Relaxed structures from a DFT study of the etch step HBr(g) → Br (on 2 Zr) + H (on 1 O) (HBr splitting its H-Br bond, starting over Zr and O) on bare monoclinic ZrO2(001)

They can include metastable forms, forms that only their symmetry keeps from distorting, and reference structures, such as a clean host or a free molecule. Many lattices were held, and may come from another functional. Learned potentials proposed many of the starting structures, and made any amorphous part.

A slab (64 O and 32 Zr atoms), relaxed in r2SCAN+rVV10 with the first 24 atoms held:
96
Lattice="10.2553 0 0 0 10.4642 0 0 0 25" pbc="T T F"
O 4.068 3.734 6
O 9.196 3.734 6
O 4.068 8.966 6
O 9.196 8.966 6
O 1.314 1.067 6.239
O 6.441 1.067 6.239
O 1.314 6.299 6.239
O 6.441 6.299 6.239
Zr 2.827 5.001 6.896
Zr 7.954 5.001 6.896
Zr 2.827 10.233 6.896
Zr 7.954 10.233 6.896
Zr 0.121 2.426 7.085
Zr 5.249 2.426 7.085
Zr 0.121 7.658 7.085
Zr 5.249 7.658 7.085
O 1.55 3.726 7.686
O 6.678 3.726 7.686
O 1.55 8.959 7.686
O 6.678 8.959 7.686
O 3.697 1.302 7.989
O 8.825 1.302 7.989
O 3.697 6.534 7.989
O 8.825 6.534 7.989
O 3.951 3.992 8.613
O 9.079 3.992 8.614
O 3.951 9.224 8.614
O 9.079 9.224 8.613
O 0.929 1.585 8.969
O 6.057 1.585 8.969
O 0.929 6.817 8.969
O 6.057 6.817 8.969
Zr 2.488 2.843 9.506
Zr 7.615 2.844 9.507
Zr 2.487 8.076 9.507
Zr 7.616 8.075 9.506
Zr 4.807 0.24 9.811
Zr 9.935 0.24 9.811
Zr 4.807 5.472 9.811
Zr 9.935 5.472 9.811
O 1.226 4.186 10.343
O 6.353 4.186 10.343
O 1.225 9.418 10.343
O 6.354 9.418 10.343
O 3.27 1.335 10.734
O 8.398 1.335 10.734
O 3.27 6.567 10.735
O 8.398 6.567 10.734
O 3.608 3.902 11.253
O 8.735 3.903 11.253
O 3.608 9.135 11.253
O 8.736 9.134 11.253
O 0.524 1.05 11.644
O 5.652 1.05 11.644
O 0.524 6.283 11.644
O 5.652 6.283 11.644
Zr 2.068 4.996 12.177
Zr 7.196 4.996 12.176
Zr 2.068 10.228 12.177
Zr 7.196 10.228 12.176
Zr 4.392 2.392 12.48
Zr 9.52 2.392 12.481
Zr 4.392 7.624 12.481
Zr 9.52 7.624 12.481
O 0.819 3.653 13.021
O 5.946 3.653 13.021
O 0.819 8.885 13.021
O 5.947 8.885 13.021
O 2.927 1.244 13.373
O 8.055 1.243 13.372
O 2.927 6.475 13.373
O 8.054 6.475 13.373
O 3.18 3.933 14
O 8.307 3.933 14
O 3.18 9.165 14
O 8.308 9.165 13.999
O 0.196 1.512 14.303
O 5.324 1.512 14.303
O 0.196 6.744 14.303
O 5.324 6.744 14.303
Zr 1.626 2.813 14.906
Zr 6.751 2.815 14.906
Zr 1.624 8.047 14.906
Zr 6.754 8.045 14.905
Zr 4.047 0.236 15.092
Zr 9.172 0.237 15.092
Zr 4.044 5.47 15.092
Zr 9.174 5.468 15.092
O 0.434 4.171 15.751
O 5.559 4.173 15.752
O 0.432 9.406 15.752
O 5.561 9.403 15.751
O 2.805 1.504 15.989
O 7.931 1.506 15.989
O 2.803 6.738 15.989
O 7.933 6.736 15.989

A slab (1 Br, 1 H, 64 O and 32 Zr atoms), relaxed in r2SCAN+rVV10 with the first 24 atoms held:
98
Lattice="10.2553 0 0 0 10.4642 0 0 0 25" pbc="T T F"
O 4.068 3.734 6
O 9.196 3.734 6
O 4.068 8.966 6
O 9.196 8.966 6
O 1.314 1.067 6.239
O 6.441 1.067 6.239
O 1.314 6.299 6.239
O 6.441 6.299 6.239
Zr 2.827 5.001 6.896
Zr 7.954 5.001 6.896
Zr 2.827 10.233 6.896
Zr 7.954 10.233 6.896
Zr 0.121 2.426 7.085
Zr 5.249 2.426 7.085
Zr 0.121 7.658 7.085
Zr 5.249 7.658 7.085
O 1.55 3.726 7.686
O 6.678 3.726 7.686
O 1.55 8.959 7.686
O 6.678 8.959 7.686
O 3.697 1.302 7.989
O 8.825 1.302 7.989
O 3.697 6.534 7.989
O 8.825 6.534 7.989
O 3.951 3.996 8.609
O 9.085 3.991 8.607
O 3.954 9.222 8.606
O 9.079 9.229 8.611
O 0.926 1.586 8.972
O 6.054 1.586 8.972
O 0.926 6.818 8.98
O 6.052 6.823 8.972
Zr 2.491 2.841 9.502
Zr 7.625 2.836 9.5
Zr 2.491 8.079 9.507
Zr 7.618 8.075 9.502
Zr 4.812 0.229 9.811
Zr 9.924 0.247 9.817
Zr 4.8 5.477 9.812
Zr 9.937 5.463 9.817
O 6.372 4.208 10.313
O 1.221 9.425 10.341
O 1.219 4.168 10.356
O 6.356 9.409 10.35
O 3.266 1.324 10.732
O 8.38 1.324 10.73
O 3.258 6.565 10.741
O 8.394 6.563 10.739
O 3.614 3.9 11.23
O 8.76 3.899 11.236
O 3.6 9.123 11.231
O 8.734 9.129 11.239
O 5.641 1.031 11.646
O 0.514 1.061 11.661
O 0.507 6.264 11.672
O 5.64 6.28 11.659
Zr 7.199 4.989 12.138
Zr 2.069 4.976 12.186
Zr 2.069 10.235 12.152
Zr 7.204 10.237 12.173
Zr 4.398 2.402 12.461
Zr 9.559 2.438 12.521
Zr 4.355 7.608 12.503
Zr 9.512 7.637 12.475
O 5.998 3.597 12.936
O 0.788 8.911 13.006
O 5.873 8.956 13.05
O 0.872 3.65 13.101
O 2.869 1.307 13.361
O 8.076 1.266 13.366
O 2.901 6.432 13.388
O 7.993 6.509 13.376
O 8.339 3.951 13.933
O 3.164 9.147 13.909
O 3.269 3.892 13.974
O 8.281 9.182 13.955
O 5.301 1.536 14.3
O 0.134 6.772 14.333
O 5.266 6.782 14.336
O 0.212 1.563 14.382
Zr 1.862 2.624 14.913
Zr 6.787 2.809 14.851
Zr 6.728 8.049 14.875
Zr 1.573 8.094 14.904
Zr 4.163 0.087 15.022
Zr 9.021 5.554 15.049
Zr 9.16 0.252 15.087
Zr 4.001 5.451 15.168
O 5.749 4.281 15.622
O 0.254 4.171 15.805
O 0.346 9.407 15.769
O 5.607 9.38 15.82
O 2.772 1.121 15.928
O 2.8 6.905 15.946
O 7.915 1.501 15.987
O 7.88 6.798 16.014
H 0.699 4.423 16.632
Br 2.95 3.918 17.217

A slab (1 Br, 1 H, 64 O and 32 Zr atoms), relaxed in r2SCAN+rVV10 with the first 24 atoms held:
98
Lattice="10.2553 0 0 0 10.4642 0 0 0 25" pbc="T T F"
O 4.068 3.734 6
O 9.196 3.734 6
O 4.068 8.966 6
O 9.196 8.966 6
O 1.314 1.067 6.239
O 6.441 1.067 6.239
O 1.314 6.299 6.239
O 6.441 6.299 6.239
Zr 2.827 5.001 6.896
Zr 7.954 5.001 6.896
Zr 2.827 10.233 6.896
Zr 7.954 10.233 6.896
Zr 0.121 2.426 7.085
Zr 5.249 2.426 7.085
Zr 0.121 7.658 7.085
Zr 5.249 7.658 7.085
O 1.55 3.726 7.686
O 6.678 3.726 7.686
O 1.55 8.959 7.686
O 6.678 8.959 7.686
O 3.697 1.302 7.989
O 8.825 1.302 7.989
O 3.697 6.534 7.989
O 8.825 6.534 7.989
O 3.954 3.989 8.606
O 9.078 3.997 8.611
O 3.951 9.229 8.609
O 9.085 9.223 8.607
O 0.928 1.585 8.979
O 6.053 1.591 8.971
O 0.927 6.817 8.971
O 6.055 6.817 8.971
Zr 2.491 2.846 9.507
Zr 7.618 2.842 9.503
Zr 2.491 8.073 9.501
Zr 7.626 8.068 9.5
Zr 4.802 0.246 9.812
Zr 9.939 0.231 9.817
Zr 4.813 5.461 9.81
Zr 9.925 5.479 9.816
O 1.221 4.192 10.343
O 6.374 9.441 10.315
O 6.357 4.175 10.354
O 1.22 9.4 10.357
O 3.263 1.335 10.741
O 8.399 1.333 10.739
O 3.27 6.557 10.73
O 8.384 6.558 10.729
O 3.604 3.893 11.232
O 8.736 3.9 11.24
O 3.617 9.135 11.229
O 8.763 9.133 11.235
O 5.646 6.268 11.643
O 0.513 1.036 11.67
O 5.647 1.055 11.657
O 0.521 6.297 11.657
Zr 7.205 10.227 12.138
Zr 2.075 5.008 12.151
Zr 7.208 5.008 12.175
Zr 2.073 10.21 12.186
Zr 4.362 2.38 12.504
Zr 9.521 2.411 12.474
Zr 4.406 7.64 12.46
Zr 9.567 7.673 12.518
O 6.003 8.838 12.937
O 0.794 3.688 13.01
O 5.873 3.734 13.059
O 0.876 8.885 13.104
O 2.914 1.197 13.387
O 8.005 1.283 13.376
O 2.876 6.544 13.357
O 8.087 6.499 13.364
O 3.172 3.915 13.91
O 8.346 9.189 13.931
O 8.288 3.951 13.955
O 3.275 9.123 13.973
O 0.151 1.544 14.33
O 5.276 1.551 14.335
O 5.312 6.771 14.298
O 0.222 6.793 14.381
Zr 6.746 2.809 14.876
Zr 1.579 2.873 14.91
Zr 1.879 7.844 14.911
Zr 6.792 8.052 14.853
Zr 9.044 0.32 15.046
Zr 4.191 5.31 15.019
Zr 9.164 5.491 15.086
Zr 4.004 0.223 15.165
O 5.751 9.518 15.623
O 5.63 4.142 15.826
O 0.344 4.178 15.774
O 0.263 9.4 15.807
O 2.806 1.677 15.946
O 2.793 6.339 15.922
O 7.899 1.557 16.014
O 7.922 6.742 15.986
H 0.703 9.64 16.64
Br 2.958 9.143 17.214

A slab (1 Br, 1 H, 64 O and 32 Zr atoms), relaxed in r2SCAN+rVV10 with the first 24 atoms held:
98
Lattice="10.2553 0 0 0 10.4642 0 0 0 25" pbc="T T F"
O 4.068 3.734 6
O 9.196 3.734 6
O 4.068 8.966 6
O 9.196 8.966 6
O 1.314 1.067 6.239
O 6.441 1.067 6.239
O 1.314 6.299 6.239
O 6.441 6.299 6.239
Zr 2.827 5.001 6.896
Zr 7.954 5.001 6.896
Zr 2.827 10.233 6.896
Zr 7.954 10.233 6.896
Zr 0.121 2.426 7.085
Zr 5.249 2.426 7.085
Zr 0.121 7.658 7.085
Zr 5.249 7.658 7.085
O 1.55 3.726 7.686
O 6.678 3.726 7.686
O 1.55 8.959 7.686
O 6.678 8.959 7.686
O 3.697 1.302 7.989
O 8.825 1.302 7.989
O 3.697 6.534 7.989
O 8.825 6.534 7.989
O 3.953 3.989 8.607
O 9.081 3.996 8.607
O 3.948 9.229 8.618
O 9.087 9.224 8.603
O 0.928 1.584 8.977
O 6.046 1.595 8.985
O 0.925 6.822 8.969
O 6.058 6.819 8.969
Zr 2.492 2.842 9.508
Zr 7.619 2.844 9.498
Zr 2.484 8.079 9.508
Zr 7.629 8.07 9.498
Zr 4.803 0.24 9.827
Zr 9.937 0.232 9.817
Zr 4.813 5.465 9.802
Zr 9.93 5.477 9.812
O 1.229 4.194 10.329
O 6.363 4.189 10.336
O 6.373 9.436 10.316
O 1.223 9.416 10.357
O 8.388 1.332 10.739
O 3.266 6.554 10.721
O 8.396 6.564 10.733
O 3.245 1.322 10.762
O 3.609 3.877 11.239
O 8.73 3.898 11.236
O 8.766 9.136 11.223
O 3.609 9.132 11.251
O 0.534 6.3 11.645
O 5.646 6.263 11.643
O 0.506 1.048 11.666
O 5.614 1.019 11.688
Zr 2.093 5.015 12.14
Zr 7.191 4.991 12.167
Zr 7.205 10.216 12.151
Zr 2.087 10.254 12.187
Zr 4.351 2.371 12.533
Zr 9.474 2.387 12.472
Zr 4.394 7.621 12.471
Zr 9.571 7.67 12.494
O 0.769 3.7 13
O 5.918 3.653 13.012
O 5.988 8.836 12.954
O 0.885 8.903 13.072
O 2.952 6.458 13.34
O 2.872 1.237 13.447
O 8 1.256 13.373
O 8.067 6.506 13.362
O 3.157 3.926 13.938
O 8.352 9.165 13.9
O 8.287 3.952 13.963
O 3.264 9.129 14.018
O 0.137 1.55 14.32
O 0.213 6.807 14.343
O 5.318 6.769 14.316
O 5.261 1.539 14.379
Zr 1.543 2.903 14.811
Zr 6.87 7.959 14.807
Zr 6.712 2.841 14.909
Zr 1.632 8.128 15.023
Zr 9.086 0.269 15.084
Zr 4.028 5.458 15.056
Zr 9.197 5.477 15.052
Zr 4.182 0.052 15.179
O 5.831 9.463 15.624
O 0.255 9.423 15.74
O 0.406 4.178 15.755
O 5.531 4.192 15.762
O 2.696 6.578 15.945
O 7.89 1.573 16.003
O 2.863 1.728 16.047
O 7.962 6.692 15.985
H 2.653 1.52 16.968
Br 3.054 9.402 17.331

A slab (1 Br, 1 H, 64 O and 32 Zr atoms), relaxed in r2SCAN+rVV10 with the first 24 atoms held:
98
Lattice="10.2553 0 0 0 10.4642 0 0 0 25" pbc="T T F"
O 4.068 3.734 6
O 9.196 3.734 6
O 4.068 8.966 6
O 9.196 8.966 6
O 1.314 1.067 6.239
O 6.441 1.067 6.239
O 1.314 6.299 6.239
O 6.441 6.299 6.239
Zr 2.827 5.001 6.896
Zr 7.954 5.001 6.896
Zr 2.827 10.233 6.896
Zr 7.954 10.233 6.896
Zr 0.121 2.426 7.085
Zr 5.249 2.426 7.085
Zr 0.121 7.658 7.085
Zr 5.249 7.658 7.085
O 1.55 3.726 7.686
O 6.678 3.726 7.686
O 1.55 8.959 7.686
O 6.678 8.959 7.686
O 3.697 1.302 7.989
O 8.825 1.302 7.989
O 3.697 6.534 7.989
O 8.825 6.534 7.989
O 3.956 3.99 8.605
O 9.082 3.992 8.605
O 3.953 9.227 8.596
O 9.075 9.225 8.614
O 0.933 1.572 8.97
O 6.058 1.569 8.98
O 0.936 6.811 8.956
O 6.069 6.805 8.952
Zr 2.495 2.834 9.501
Zr 7.621 2.836 9.496
Zr 2.49 8.078 9.497
Zr 7.629 8.056 9.509
Zr 4.804 0.223 9.828
Zr 9.934 0.233 9.826
Zr 4.825 5.466 9.796
Zr 9.939 5.475 9.803
O 1.226 4.174 10.338
O 6.362 4.181 10.339
O 1.196 9.387 10.379
O 6.319 9.351 10.399
O 8.366 1.314 10.742
O 3.293 6.555 10.704
O 8.419 6.553 10.713
O 3.245 1.304 10.753
O 3.61 3.858 11.227
O 8.731 3.883 11.226
O 3.61 9.129 11.176
O 8.739 9.133 11.233
O 0.509 1.079 11.65
O 0.578 6.329 11.628
O 5.714 6.314 11.63
O 5.608 1.026 11.676
Zr 2.098 4.995 12.134
Zr 7.198 4.971 12.159
Zr 7.192 10.217 12.168
Zr 2.109 10.268 12.167
Zr 4.398 7.642 12.441
Zr 4.328 2.364 12.539
Zr 9.469 2.384 12.486
Zr 9.633 7.701 12.499
O 5.914 3.623 12.998
O 0.71 3.77 13.046
O 0.817 9.043 13.126
O 5.786 9.112 13.212
O 3.057 6.391 13.283
O 8.128 6.486 13.332
O 7.995 1.226 13.364
O 2.783 1.307 13.43
O 3.264 9.032 13.767
O 3.158 3.924 13.908
O 8.287 3.912 13.937
O 8.331 9.11 13.89
O 0.108 1.551 14.338
O 5.371 6.78 14.307
O 0.286 6.867 14.327
O 5.259 1.452 14.395
Zr 1.582 2.85 14.786
Zr 6.691 2.842 14.904
Zr 7.059 7.732 14.864
Zr 4.67 10.077 14.907
Zr 9.376 5.384 14.96
Zr 4.017 5.483 15.044
Zr 1.669 8.299 15.041
Zr 9.054 0.247 15.097
O 0.486 4.171 15.743
O 5.564 4.247 15.702
O 0.207 9.459 15.836
O 2.774 6.748 15.892
O 6.152 9.222 15.86
O 7.859 1.563 15.989
O 8.111 6.489 15.998
O 3.05 9.661 16.163
Br 3.001 2.338 16.941
H 2.744 10.222 16.886
